Relaxed structures from a DFT study of an adlayer of Me-amd on Al-terminated θ-CuAl2(001)

They can include metastable forms and reference structures, such as a clean host or a free molecule. Learned potentials proposed many of the starting structures, and made any amorphous part.

A slab (Al64C12Cu24H27N6), relaxed in rev-vdW-DF2 with the first 48 atoms held:
133
Lattice="12.0884 0 0 0 12.0884 0 0 0 25" pbc="T T F"
Al 3.979 0.957 6
Al 10.023 0.957 6
Al 0.957 2.065 6
Al 7.001 2.065 6
Al 5.088 3.979 6
Al 11.132 3.979 6
Al 2.065 5.088 6
Al 8.11 5.088 6
Al 3.979 7.001 6
Al 10.023 7.001 6
Al 0.957 8.11 6
Al 7.001 8.11 6
Al 5.088 10.023 6
Al 11.132 10.023 6
Al 2.065 11.132 6
Al 8.11 11.132 6
Cu 0 0 7.218
Cu 6.044 0 7.218
Cu 3.022 3.022 7.218
Cu 9.066 3.022 7.218
Cu 0 6.044 7.218
Cu 6.044 6.044 7.218
Cu 3.022 9.066 7.218
Cu 9.066 9.066 7.218
Al 2.065 0.957 8.435
Al 8.11 0.957 8.435
Al 5.088 2.065 8.435
Al 11.132 2.065 8.435
Al 0.957 3.979 8.435
Al 7.001 3.979 8.435
Al 3.979 5.088 8.435
Al 10.023 5.088 8.435
Al 2.065 7.001 8.435
Al 8.11 7.001 8.435
Al 5.088 8.11 8.435
Al 11.132 8.11 8.435
Al 0.957 10.023 8.435
Al 7.001 10.023 8.435
Al 3.979 11.132 8.435
Al 10.023 11.132 8.435
Cu 0 0 9.653
Cu 6.044 0 9.653
Cu 3.022 3.022 9.653
Cu 9.066 3.022 9.653
Cu 0 6.044 9.653
Cu 6.044 6.044 9.653
Cu 3.022 9.066 9.653
Cu 9.066 9.066 9.653
Al 6.958 2.076 10.725
Al 0.96 2.066 10.818
Al 11.128 3.949 10.799
Al 5.062 3.979 10.775
Al 8.109 5.075 10.84
Al 10.005 6.965 10.785
Al 0.961 8.132 10.815
Al 7.004 8.136 10.756
Al 5.082 10.026 10.831
Al 11.139 10.047 10.82
Al 2.114 11.161 10.767
Al 10.001 0.943 10.872
Al 3.99 0.972 10.859
Al 2.066 5.072 10.935
Al 3.976 6.975 10.916
Al 8.121 11.151 10.881
Cu 9.029 3.005 12.119
Cu 6.098 6.033 12.108
Cu 12.057 6.003 12.12
Cu 9.119 9.076 12.054
Cu 6.015 12.035 12.134
Cu -0.001 12.081 12.054
Cu 3.04 3.035 12.235
Cu 3.093 9.027 12.199
Al 2.106 0.82 13.034
Al 6.728 3.718 12.966
Al 11.216 8.193 13.009
Al 5.435 8.305 13.006
Al 0.694 3.725 13.087
Al 9.959 5.095 13.123
Al 8.163 7.044 13.106
Al 1.036 10.093 13.141
Al 7.863 1.141 13.166
Al 4.102 5.124 13.208
Al 1.954 6.992 13.163
Al 10.898 1.846 13.335
Al 7.289 10.2 13.341
Al 4.037 11.027 13.349
Al 4.875 1.724 13.48
Al 10.28 10.909 13.451
N 10.266 0.503 14.656
N 8.591 10.885 14.677
C 8.782 0.287 14.822
N 4.184 5.796 15.082
N 2.004 6.597 15.085
H 6.206 5.246 15.155
H 12.006 6.583 15.197
H 3.763 9.041 15.3
N 4.324 11.05 15.283
N 4.6 1.282 15.379
H 0.076 0.502 15.562
H 4.296 3.336 15.577
H 8.619 9.001 15.612
C 3.133 6.305 15.74
C 5.468 5.749 15.793
C 11.106 0.477 15.875
C 0.773 6.777 15.862
C 8.625 10.064 15.907
C 4.499 0.087 15.985
H 5.858 6.763 15.997
C 4.113 9.8 16.015
H 7.122 0.7 16.14
C 8.208 0.876 16.102
H 8.37 1.967 16.119
C 4.53 2.477 16.221
H 0.667 7.807 16.248
H 10.924 1.359 16.514
H 5.045 9.421 16.473
H 7.737 10.242 16.541
H 9.525 10.232 16.519
H 10.962 11.657 16.481
H 5.487 2.692 16.731
H 5.402 5.193 16.742
H 0.708 6.062 16.696
H 3.343 9.899 16.8
H 8.655 0.454 17.02
H 3.728 2.41 16.975
C 3.24 6.562 17.225
C 4.558 0.013 17.493
H 4.186 7.07 17.454
H 2.418 7.184 17.59
H 3.239 5.614 17.788
H 5.034 11.169 17.819
H 3.544 0.034 17.928
H 5.122 0.85 17.916

A slab (Al64C12Cu24H27N6), relaxed in rev-vdW-DF2 with the first 48 atoms held:
133
Lattice="12.0884 0 0 0 12.0884 0 0 0 25" pbc="T T F"
Al 3.979 0.957 6
Al 10.023 0.957 6
Al 0.957 2.065 6
Al 7.001 2.065 6
Al 5.088 3.979 6
Al 11.132 3.979 6
Al 2.065 5.088 6
Al 8.11 5.088 6
Al 3.979 7.001 6
Al 10.023 7.001 6
Al 0.957 8.11 6
Al 7.001 8.11 6
Al 5.088 10.023 6
Al 11.132 10.023 6
Al 2.065 11.132 6
Al 8.11 11.132 6
Cu 0 0 7.218
Cu 6.044 0 7.218
Cu 3.022 3.022 7.218
Cu 9.066 3.022 7.218
Cu 0 6.044 7.218
Cu 6.044 6.044 7.218
Cu 3.022 9.066 7.218
Cu 9.066 9.066 7.218
Al 2.065 0.957 8.435
Al 8.11 0.957 8.435
Al 5.088 2.065 8.435
Al 11.132 2.065 8.435
Al 0.957 3.979 8.435
Al 7.001 3.979 8.435
Al 3.979 5.088 8.435
Al 10.023 5.088 8.435
Al 2.065 7.001 8.435
Al 8.11 7.001 8.435
Al 5.088 8.11 8.435
Al 11.132 8.11 8.435
Al 0.957 10.023 8.435
Al 7.001 10.023 8.435
Al 3.979 11.132 8.435
Al 10.023 11.132 8.435
Cu 0 0 9.653
Cu 6.044 0 9.653
Cu 3.022 3.022 9.653
Cu 9.066 3.022 9.653
Cu 0 6.044 9.653
Cu 6.044 6.044 9.653
Cu 3.022 9.066 9.653
Cu 9.066 9.066 9.653
Al 5.088 3.96 10.748
Al 5.114 10.005 10.741
Al 9.983 0.93 10.759
Al 6.989 2.047 10.806
Al 0.971 2.052 10.84
Al 11.128 3.946 10.828
Al 2.075 5.139 10.847
Al 8.122 5.09 10.838
Al 10.02 7.015 10.849
Al 0.959 8.134 10.776
Al 7.016 8.128 10.775
Al 11.148 10.036 10.784
Al 8.094 11.136 10.846
Al 3.954 0.953 10.892
Al 3.987 6.989 10.912
Al 2.101 11.138 10.879
Cu 0.019 0.008 12.052
Cu 6.051 0.041 12.129
Cu 2.971 3.093 12.105
Cu 6.079 6.054 12.116
Cu 12.06 6.078 12.123
Cu 3.059 9.027 12.149
Cu 8.995 2.986 12.163
Cu 9.058 9.121 12.157
Al 6.723 3.743 12.952
Al 5.392 8.321 13.016
Al 11.339 8.406 12.995
Al 9.996 11.275 13.022
Al 11.045 1.974 13.147
Al 0.807 3.904 13.061
Al 9.99 5.084 13.119
Al 8.186 6.986 13.083
Al 4.107 5.032 13.18
Al 1.948 7.06 13.195
Al 4.23 10.906 13.174
Al 4.808 1.889 13.334
Al 1.191 10.227 13.324
Al 8.018 1.028 13.359
Al 1.831 1.173 13.433
Al 7.203 10.335 13.443
N 1.825 11.571 14.645
N 3.507 1.181 14.666
C 3.31 11.781 14.817
H 6.2 5.466 15.084
N 4.113 5.604 15.068
N 1.974 6.521 15.092
H 12.033 7.03 15.177
N 7.759 0.946 15.297
H 8.27 2.974 15.346
N 7.482 10.71 15.35
H 7.647 8.628 15.492
H 12.012 11.572 15.543
H 3.45 3.066 15.593
C 3.037 6.034 15.742
C 5.372 5.458 15.808
C 3.461 2.005 15.894
C 0.747 6.738 15.866
C 0.98 11.601 15.86
C 7.603 11.892 15.978
C 7.978 2.183 16.051
H 3.716 10.104 16.12
C 3.876 11.196 16.103
H 4.961 11.373 16.149
C 7.521 9.49 16.163
H 5.426 4.506 16.367
H 0.416 5.82 16.381
H 1.118 0.422 16.466
H 2.564 1.826 16.507
H 4.352 1.84 16.529
H 5.538 6.298 16.502
H 1.161 10.721 16.504
H 7.064 2.524 16.57
H 0.863 7.547 16.609
H 6.584 9.327 16.727
H 8.79 2.084 16.791
H 8.37 9.486 16.867
H 3.421 11.619 17.018
C 2.993 5.957 17.249
C 7.596 11.932 17.488
H 2.109 5.383 17.564
H 3.878 5.474 17.67
H 2.892 6.961 17.691
H 7.137 0.769 17.856
H 7.05 11.085 17.914
H 8.628 11.899 17.88

A slab (Al64C16Cu24H36N8), relaxed in rev-vdW-DF2 with the first 48 atoms held:
148
Lattice="12.0884 0 0 0 12.0884 0 0 0 25" pbc="T T F"
Al 3.979 0.957 6
Al 10.023 0.957 6
Al 0.957 2.065 6
Al 7.001 2.065 6
Al 5.088 3.979 6
Al 11.132 3.979 6
Al 2.065 5.088 6
Al 8.11 5.088 6
Al 3.979 7.001 6
Al 10.023 7.001 6
Al 0.957 8.11 6
Al 7.001 8.11 6
Al 5.088 10.023 6
Al 11.132 10.023 6
Al 2.065 11.132 6
Al 8.11 11.132 6
Cu 0 0 7.218
Cu 6.044 0 7.218
Cu 3.022 3.022 7.218
Cu 9.066 3.022 7.218
Cu 0 6.044 7.218
Cu 6.044 6.044 7.218
Cu 3.022 9.066 7.218
Cu 9.066 9.066 7.218
Al 2.065 0.957 8.435
Al 8.11 0.957 8.435
Al 5.088 2.065 8.435
Al 11.132 2.065 8.435
Al 0.957 3.979 8.435
Al 7.001 3.979 8.435
Al 3.979 5.088 8.435
Al 10.023 5.088 8.435
Al 2.065 7.001 8.435
Al 8.11 7.001 8.435
Al 5.088 8.11 8.435
Al 11.132 8.11 8.435
Al 0.957 10.023 8.435
Al 7.001 10.023 8.435
Al 3.979 11.132 8.435
Al 10.023 11.132 8.435
Cu 0 0 9.653
Cu 6.044 0 9.653
Cu 3.022 3.022 9.653
Cu 9.066 3.022 9.653
Cu 0 6.044 9.653
Cu 6.044 6.044 9.653
Cu 3.022 9.066 9.653
Cu 9.066 9.066 9.653
Al 3.983 0.932 10.846
Al 10.052 0.939 10.83
Al 0.96 2.035 10.771
Al 7.031 2.063 10.772
Al 5.107 3.957 10.763
Al 11.154 3.96 10.763
Al 2.091 5.083 10.846
Al 8.128 5.058 10.83
Al 4.008 6.983 10.83
Al 10.028 6.976 10.846
Al 0.987 8.107 10.772
Al 7.004 8.079 10.771
Al 5.11 10.004 10.763
Al 11.151 10.001 10.763
Al 2.083 11.102 10.83
Al 8.135 11.127 10.846
Cu 9.179 2.996 12.146
Cu 6.07 5.933 12.146
Cu 3.134 9.04 12.146
Cu 0.026 11.977 12.145
Cu 3.069 3.034 12.162
Cu 12.077 5.997 12.162
Cu 9.113 9.078 12.162
Cu 6.032 12.041 12.162
Al 2.163 0.864 13.002
Al 8.202 0.86 13.003
Al 5.422 2.317 12.974
Al 0.704 3.644 12.973
Al 2.159 6.903 13.003
Al 8.209 6.907 13.002
Al 11.466 8.361 12.975
Al 6.748 9.688 12.973
Al 4.08 4.979 13.322
Al 10.132 4.986 13.323
Al 4.086 11.031 13.322
Al 10.123 11.025 13.321
Al 10.973 1.653 13.505
Al 7.413 4.138 13.504
Al 4.929 7.697 13.505
Al 1.369 10.182 13.504
H 3.256 3.103 15.235
H 12.019 5.784 15.241
H 9.297 9.148 15.235
H 5.975 11.829 15.239
N 4.043 5.038 15.283
N 10.074 5.021 15.284
N 4.029 11.068 15.283
N 10.086 11.083 15.283
N 10.96 1.161 15.429
N 7.905 4.152 15.429
N 4.915 7.206 15.43
N 1.86 10.199 15.429
H 0.069 2.85 15.678
H 6.219 2.954 15.682
H 6.107 8.897 15.679
H 0.174 9 15.683
C 10.427 0.069 16.004
C 3.377 3.924 15.957
C 8.998 4.684 16.004
C 11.192 5.681 15.959
C 4.383 6.113 16.004
C 9.419 9.97 15.957
C 2.954 10.732 16.003
C 5.147 11.727 15.957
H 4.886 0.657 16.303
C 11.6 2.142 16.31
C 6.924 3.517 16.311
H 2.367 4.196 16.317
H 10.93 6.698 16.305
C 5.551 8.188 16.311
C 0.879 9.565 16.312
H 8.409 10.243 16.317
H 3.958 3.545 16.817
H 11.558 5.104 16.827
H 10 9.59 16.816
H 5.513 11.151 16.826
H 10.876 2.729 16.901
H 6.333 4.244 16.895
H 4.825 8.774 16.9
H 0.288 10.293 16.894
H 0.232 1.667 17
H 7.399 2.803 17.008
H 6.271 7.715 17.001
H 1.353 8.853 17.01
C 10.136 0.054 17.488
C 9.011 4.968 17.49
C 4.092 6.097 17.488
C 2.966 11.019 17.488
H 3.041 5.81 17.649
H 9.085 11.857 17.649
H 9.361 5.997 17.664
H 3.315 12.048 17.66
H 8.021 4.864 17.942
H 1.976 10.914 17.94
H 10.301 1.027 17.957
H 9.704 4.301 18.03
H 4.707 5.353 18.02
H 4.255 7.071 17.958
H 3.659 10.354 18.03
H 10.751 11.397 18.02

A slab (Al64C16Cu24H36N8), relaxed in rev-vdW-DF2 with the first 48 atoms held:
148
Lattice="12.0884 0 0 0 12.0884 0 0 0 25" pbc="T T F"
Al 3.979 0.957 6
Al 10.023 0.957 6
Al 0.957 2.065 6
Al 7.001 2.065 6
Al 5.088 3.979 6
Al 11.132 3.979 6
Al 2.065 5.088 6
Al 8.11 5.088 6
Al 3.979 7.001 6
Al 10.023 7.001 6
Al 0.957 8.11 6
Al 7.001 8.11 6
Al 5.088 10.023 6
Al 11.132 10.023 6
Al 2.065 11.132 6
Al 8.11 11.132 6
Cu 0 0 7.218
Cu 6.044 0 7.218
Cu 3.022 3.022 7.218
Cu 9.066 3.022 7.218
Cu 0 6.044 7.218
Cu 6.044 6.044 7.218
Cu 3.022 9.066 7.218
Cu 9.066 9.066 7.218
Al 2.065 0.957 8.435
Al 8.11 0.957 8.435
Al 5.088 2.065 8.435
Al 11.132 2.065 8.435
Al 0.957 3.979 8.435
Al 7.001 3.979 8.435
Al 3.979 5.088 8.435
Al 10.023 5.088 8.435
Al 2.065 7.001 8.435
Al 8.11 7.001 8.435
Al 5.088 8.11 8.435
Al 11.132 8.11 8.435
Al 0.957 10.023 8.435
Al 7.001 10.023 8.435
Al 3.979 11.132 8.435
Al 10.023 11.132 8.435
Cu 0 0 9.653
Cu 6.044 0 9.653
Cu 3.022 3.022 9.653
Cu 9.066 3.022 9.653
Cu 0 6.044 9.653
Cu 6.044 6.044 9.653
Cu 3.022 9.066 9.653
Cu 9.066 9.066 9.653
Al 3.981 0.934 10.848
Al 10.052 0.937 10.831
Al 0.961 2.033 10.774
Al 7.033 2.062 10.772
Al 5.107 3.955 10.76
Al 11.156 3.959 10.761
Al 2.089 5.085 10.847
Al 8.129 5.058 10.831
Al 4.008 6.981 10.83
Al 10.026 6.977 10.848
Al 0.99 8.105 10.776
Al 7.003 8.079 10.772
Al 5.111 10.005 10.761
Al 11.152 9.998 10.762
Al 2.086 11.103 10.831
Al 8.133 11.13 10.847
Cu 9.187 2.997 12.148
Cu 6.069 5.923 12.142
Cu 3.146 9.04 12.147
Cu 0.026 11.966 12.147
Cu 3.067 3.038 12.162
Cu 12.076 6.002 12.161
Cu 9.11 9.082 12.161
Cu 6.029 12.047 12.161
Al 2.155 0.869 13.011
Al 8.198 0.866 13.008
Al 5.416 2.324 12.971
Al 0.706 3.655 12.973
Al 2.158 6.908 13.012
Al 8.196 6.913 13.005
Al 11.457 8.361 12.974
Al 6.748 9.7 12.971
Al 4.073 4.986 13.327
Al 10.125 5.001 13.319
Al 4.079 11.044 13.324
Al 10.112 11.032 13.324
Al 10.987 1.653 13.496
Al 7.416 4.131 13.505
Al 4.946 7.694 13.498
Al 1.373 10.167 13.498
H 5.83 0.009 15.183
H 3.045 3.224 15.186
H 11.967 5.896 15.229
H 9.055 9.285 15.184
N 4.08 5.036 15.288
N 10.061 5.04 15.282
N 4.027 11.046 15.286
N 10.107 11.089 15.285
N 10.995 1.163 15.419
N 7.909 4.13 15.43
N 4.97 7.198 15.42
N 1.869 10.149 15.42
H 6.231 2.916 15.661
H 11.905 3.022 15.669
H 5.926 9.034 15.663
H 0.028 9.204 15.664
C 10.526 0.047 16.006
C 3.39 3.93 15.956
C 8.999 4.667 16.005
C 11.158 5.734 15.956
C 4.501 6.082 16.007
C 9.403 9.991 15.954
C 2.984 10.62 16.006
C 5.125 11.749 15.953
C 11.59 2.174 16.293
C 6.948 3.45 16.302
H 10.853 6.727 16.337
C 5.595 8.195 16.291
C 0.869 9.53 16.292
H 4.774 0.547 16.512
H 2.502 4.271 16.518
H 8.516 10.342 16.51
H 4.05 3.371 16.644
H 10.054 9.428 16.648
H 5.69 11.098 16.645
H 0.403 1.793 16.81
H 11.567 5.153 16.802
H 6.491 7.792 16.799
H 1.267 8.631 16.799
H 7.44 2.701 16.949
H 6.37 4.143 16.937
H 10.884 2.551 17.054
H 4.906 8.59 17.058
H 0.479 10.221 17.059
C 10.438 0.014 17.514
C 9.027 4.926 17.495
C 4.421 6.051 17.517
C 3.019 10.7 17.515
H 9.232 5.995 17.672
H 9.688 0.745 17.864
H 4.103 5.08 17.903
H 3.705 6.812 17.871
H 3.999 10.994 17.899
H 10.159 11.119 17.898
H 2.277 11.437 17.87
H 11.396 0.303 17.97
H 9.835 4.366 17.991
H 8.085 4.674 17.985
H 5.393 6.3 17.967
H 2.747 9.736 17.966

A slab (Al64C16Cu24H36N8), relaxed in rev-vdW-DF2 with the first 48 atoms held:
148
Lattice="12.0884 0 0 0 12.0884 0 0 0 25" pbc="T T F"
Al 3.979 0.957 6
Al 10.023 0.957 6
Al 0.957 2.065 6
Al 7.001 2.065 6
Al 5.088 3.979 6
Al 11.132 3.979 6
Al 2.065 5.088 6
Al 8.11 5.088 6
Al 3.979 7.001 6
Al 10.023 7.001 6
Al 0.957 8.11 6
Al 7.001 8.11 6
Al 5.088 10.023 6
Al 11.132 10.023 6
Al 2.065 11.132 6
Al 8.11 11.132 6
Cu 0 0 7.218
Cu 6.044 0 7.218
Cu 3.022 3.022 7.218
Cu 9.066 3.022 7.218
Cu 0 6.044 7.218
Cu 6.044 6.044 7.218
Cu 3.022 9.066 7.218
Cu 9.066 9.066 7.218
Al 2.065 0.957 8.435
Al 8.11 0.957 8.435
Al 5.088 2.065 8.435
Al 11.132 2.065 8.435
Al 0.957 3.979 8.435
Al 7.001 3.979 8.435
Al 3.979 5.088 8.435
Al 10.023 5.088 8.435
Al 2.065 7.001 8.435
Al 8.11 7.001 8.435
Al 5.088 8.11 8.435
Al 11.132 8.11 8.435
Al 0.957 10.023 8.435
Al 7.001 10.023 8.435
Al 3.979 11.132 8.435
Al 10.023 11.132 8.435
Cu 0 0 9.653
Cu 6.044 0 9.653
Cu 3.022 3.022 9.653
Cu 9.066 3.022 9.653
Cu 0 6.044 9.653
Cu 6.044 6.044 9.653
Cu 3.022 9.066 9.653
Cu 9.066 9.066 9.653
Al 3.929 6.986 10.746
Al 6.997 8.132 10.749
Al 3.984 0.955 10.807
Al 0.939 2.044 10.778
Al 6.995 2.082 10.785
Al 5.061 3.952 10.817
Al 11.13 3.969 10.772
Al 2.042 5.066 10.783
Al 1.008 8.103 10.801
Al 11.168 9.996 10.788
Al 5.103 10.052 10.828
Al 2.079 11.142 10.795
Al 8.179 11.171 10.754
Al 10.059 0.972 10.855
Al 8.102 5.085 10.918
Al 10.02 6.965 10.859
Cu 6.051 0.005 12.095
Cu 5.95 5.98 12.095
Cu 2.998 3.036 12.169
Cu 9.097 3.048 12.205
Cu 0.1 6.026 12.163
Cu 9.14 9.002 12.162
Cu 3.084 9.17 12.154
Cu 0.008 12.011 12.18
Al 5.197 8.183 12.927
Al 11.383 8.27 12.937
Al 2.201 0.818 12.962
Al 8.185 0.818 12.982
Al 0.655 3.631 13.01
Al 6.763 3.747 13.038
Al 3.641 5.354 12.987
Al 10.071 5.199 13.148
Al 7.109 10.043 13.061
Al 7.865 7.06 13.188
Al 10.108 10.988 13.327
Al 4.914 1.826 13.383
Al 1.194 10.167 13.418
Al 4.18 11.1 13.391
Al 10.873 1.686 13.501
Al 1.949 7.401 13.492
H 0.027 5.412 15.102
N 10.066 5.804 15.055
H 5.778 6.514 15.118
N 7.865 6.539 15.086
N 4.728 1.472 15.303
H 9.842 8.967 15.25
N 10.197 11.021 15.289
N 4.661 11.224 15.302
H 0.872 0.01 15.41
N 10.433 1.257 15.386
H 4.264 3.504 15.448
N 1.963 7.8 15.439
N 1.446 10.087 15.371
H 10.194 3.326 15.496
H 4.453 9.153 15.487
H 2.365 5.757 15.641
C 8.985 6.208 15.736
C 11.333 5.772 15.784
C 6.609 6.582 15.837
C 4.855 0.301 15.939
C 10.223 0.075 15.988
C 9.951 9.767 15.997
C 4.644 2.7 16.098
H 11.628 6.782 16.117
C 1.757 8.978 16.055
C 4.867 9.995 16.061
C 1.257 11.34 16.105
C 10.228 2.469 16.181
H 5.942 9.781 16.215
C 2.342 6.656 16.273
H 6.489 7.521 16.407
H 5.629 3.032 16.478
H 6.516 5.725 16.526
H 2.21 11.724 16.512
H 9.022 9.789 16.596
H 9.269 2.454 16.729
H 11.306 5.098 16.657
H 3.359 6.77 16.696
H 10.794 9.491 16.661
H 3.945 2.596 16.945
H 11.05 2.646 16.899
H 0.529 11.244 16.927
H 4.37 10.018 17.046
H 1.64 6.476 17.105
C 9.06 6.312 17.241
C 5.243 0.281 17.402
C 9.949 0.047 17.474
H 9.913 6.946 17.527
C 1.856 9.024 17.565
H 6.011 11.604 17.58
H 8.868 0.182 17.661
H 5.642 1.247 17.725
H 9.232 5.323 17.697
H 8.154 6.745 17.672
H 2.705 8.431 17.927
H 1.962 10.042 17.948
H 10.242 11.181 17.923
H 4.384 0.035 18.05
H 10.477 0.851 17.997
H 0.946 8.588 18.016

A slab (Al64C16Cu24H36N8), relaxed in rev-vdW-DF2 with the first 48 atoms held:
148
Lattice="12.0884 0 0 0 12.0884 0 0 0 25" pbc="T T F"
Al 3.979 0.957 6
Al 10.023 0.957 6
Al 0.957 2.065 6
Al 7.001 2.065 6
Al 5.088 3.979 6
Al 11.132 3.979 6
Al 2.065 5.088 6
Al 8.11 5.088 6
Al 3.979 7.001 6
Al 10.023 7.001 6
Al 0.957 8.11 6
Al 7.001 8.11 6
Al 5.088 10.023 6
Al 11.132 10.023 6
Al 2.065 11.132 6
Al 8.11 11.132 6
Cu 0 0 7.218
Cu 6.044 0 7.218
Cu 3.022 3.022 7.218
Cu 9.066 3.022 7.218
Cu 0 6.044 7.218
Cu 6.044 6.044 7.218
Cu 3.022 9.066 7.218
Cu 9.066 9.066 7.218
Al 2.065 0.957 8.435
Al 8.11 0.957 8.435
Al 5.088 2.065 8.435
Al 11.132 2.065 8.435
Al 0.957 3.979 8.435
Al 7.001 3.979 8.435
Al 3.979 5.088 8.435
Al 10.023 5.088 8.435
Al 2.065 7.001 8.435
Al 8.11 7.001 8.435
Al 5.088 8.11 8.435
Al 11.132 8.11 8.435
Al 0.957 10.023 8.435
Al 7.001 10.023 8.435
Al 3.979 11.132 8.435
Al 10.023 11.132 8.435
Cu 0 0 9.653
Cu 6.044 0 9.653
Cu 3.022 3.022 9.653
Cu 9.066 3.022 9.653
Cu 0 6.044 9.653
Cu 6.044 6.044 9.653
Cu 3.022 9.066 9.653
Cu 9.066 9.066 9.653
Al 0.89 2.133 10.713
Al 5.1 3.95 10.725
Al 5.118 9.982 10.735
Al 10.007 0.942 10.797
Al 6.991 2.019 10.798
Al 11.059 3.998 10.844
Al 2.064 5.139 10.822
Al 8.145 5.072 10.798
Al 10.032 7.009 10.775
Al 0.95 8.128 10.783
Al 7.046 8.101 10.822
Al 11.146 10.045 10.786
Al 8.1 11.136 10.83
Al 3.926 0.94 10.87
Al 4.005 6.965 10.898
Al 2.072 11.119 10.952
Cu 6.003 0.023 12.135
Cu 2.99 3.133 12.075
Cu 6.144 6.031 12.129
Cu 3.04 8.981 12.121
Cu 0.01 0.032 12.157
Cu 8.994 2.921 12.185
Cu 11.997 6.06 12.16
Cu 9.062 9.059 12.16
Al 6.721 3.681 12.926
Al 0.788 3.855 12.958
Al 8.453 6.728 13.007
Al 5.381 8.271 13.019
Al 11.354 8.42 13.01
Al 9.916 11.263 12.978
Al 1.897 1.202 13.131
Al 2.016 6.936 13.12
Al 4.217 4.951 13.231
Al 4.238 10.814 13.194
Al 7.931 0.983 13.405
Al 4.687 1.826 13.374
Al 10.972 1.938 13.377
Al 7.197 10.284 13.405
Al 10.162 4.711 13.496
Al 1.233 10.183 13.475
N 3.211 0.992 14.589
C 3.328 11.572 14.877
N 2.101 6.492 15.036
N 2.023 10.925 15.016
N 4.233 5.563 15.107
H 0.023 6.598 15.104
H 6.224 4.934 15.214
H 11.655 0.132 15.325
N 7.608 0.828 15.343
N 10.822 2.047 15.33
H 8.028 8.541 15.329
N 7.588 10.584 15.31
H 2.702 2.864 15.446
N 10.232 4.312 15.431
H 7.768 2.905 15.506
C 3.201 6.149 15.721
H 9.751 6.335 15.652
C 2.888 1.827 15.774
C 0.868 6.693 15.801
C 5.475 5.404 15.866
H 5.187 11.901 15.913
C 11.195 0.825 16.043
C 10.519 3.143 16.034
C 7.567 11.739 15.987
C 7.47 2.051 16.131
C 7.786 9.337 16.051
C 4.252 11.345 16.071
H 5.89 6.377 16.187
H 4.507 10.276 16.166
H 1.982 1.463 16.286
C 9.842 5.439 16.284
H 0.807 7.693 16.264
H 0.533 10.148 16.26
C 1.55 10.569 16.345
H 6.422 2.224 16.443
H 10.315 0.315 16.478
H 3.721 1.843 16.499
H 0.748 5.92 16.578
H 6.876 9.02 16.595
H 11.932 1.005 16.842
H 5.338 4.759 16.752
H 8.852 5.28 16.754
H 8.626 9.403 16.762
H 2.178 9.796 16.84
H 8.105 2.05 17.031
H 1.488 11.424 17.047
H 3.821 11.672 17.035
H 10.575 5.652 17.079
C 3.291 6.428 17.202
H 4.239 6.936 17.428
C 10.535 3.09 17.546
C 7.486 11.723 17.498
H 2.473 7.064 17.551
H 3.283 5.491 17.784
H 6.791 0.405 17.856
H 10.425 2.07 17.926
H 11.494 3.488 17.925
H 7.138 10.756 17.872
H 9.737 3.704 17.978
H 8.469 11.93 17.955
